Relaxed crystal structures

CsPb3O6 (P-31m), relaxed in r2SCAN:
{"group": "P-31m", "cell": {"a": 5.914, "c": 7.446}, "sites": [["Cs", "1b", 0, 0, 0.5], ["Pb", "1a", 0, 0, 0], ["Pb", "2c", "1/3", "2/3", 0], ["O", "6k", 0.3307, 0, 0.1456]]}

CsPb3O6 (C2/m), relaxed in r2SCAN:
{"group": "C2/m", "cell": {"a": 5.924, "b": 10.263, "c": 7.55, "beta": 104.97}, "sites": [["Cs", "2d", 0, 0.5, 0.5], ["Pb", "2a", 0, 0, 0], ["Pb", "4g", 0, 0.3326, 0], ["O", "4i", 0.7129, 0, 0.148], ["O", "8j", 0.2167, 0.1654, 0.1476]]}

CsPb2SnO6 (C2/m), relaxed in r2SCAN:
{"group": "C2/m", "cell": {"a": 5.793, "b": 10.087, "c": 7.535, "beta": 104.23}, "sites": [["Cs", "2d", 0, 0.5, 0.5], ["Sn", "2a", 0, 0, 0], ["Pb", "4g", 0, 0.3324, 0], ["O", "4i", 0.7313, 0, 0.1467], ["O", "8j", 0.2042, 0.1552, 0.147]]}

RbPb2O4 (P2/m), relaxed in r2SCAN:
{"group": "P2/m", "cell": {"a": 5.948, "b": 3.489, "c": 7.006, "beta": 106.28}, "sites": [["Rb", "1f", 0, 0.5, 0.5], ["Pb", "1a", 0, 0, 0], ["Pb", "1e", 0.5, 0.5, 0], ["O", "2m", 0.7342, 0, 0.1659], ["O", "2n", 0.2081, 0.5, 0.1633]]}

PbO2 (P42/mnm), relaxed in r2SCAN:
{"group": "P4_2/mnm", "cell": {"a": 4.985, "c": 3.405}, "sites": [["Pb", "2a", 0, 0, 0], ["O", "4f", 0.3073, 0.3073, 0]]}

RbPb3O6 (C2/m), relaxed in r2SCAN:
{"group": "C2/m", "cell": {"a": 5.918, "b": 10.252, "c": 7.15, "beta": 105.73}, "sites": [["Rb", "2d", 0, 0.5, 0.5], ["Pb", "2a", 0, 0, 0], ["Pb", "4g", 0, 0.3325, 0], ["O", "4i", 0.7143, 0, 0.1576], ["O", "8j", 0.2201, 0.1647, 0.1565]]}

TlPb3O4 (P4mm), relaxed in r2SCAN:
{"group": "P4mm", "cell": {"a": 5.632, "c": 5.068}, "sites": [["Tl", "1a", 0, 0, 0.214], ["Pb", "1b", 0.5, 0.5, 0.2012], ["Pb", "2c", 0.5, 0, 0.7401], ["O", "4d", 0.2531, 0.2531, -0.0336]]}

CsPb2BiO6 (C2/m), relaxed in r2SCAN:
{"group": "C2/m", "cell": {"a": 5.956, "b": 10.286, "c": 7.549, "beta": 105.12}, "sites": [["Cs", "2d", 0, 0.5, 0.5], ["Bi", "2a", 0, 0, 0], ["Pb", "4g", 0, 0.3324, 0], ["O", "4i", 0.6956, 0, 0.1509], ["O", "8j", 0.2289, 0.1751, 0.1508]]}
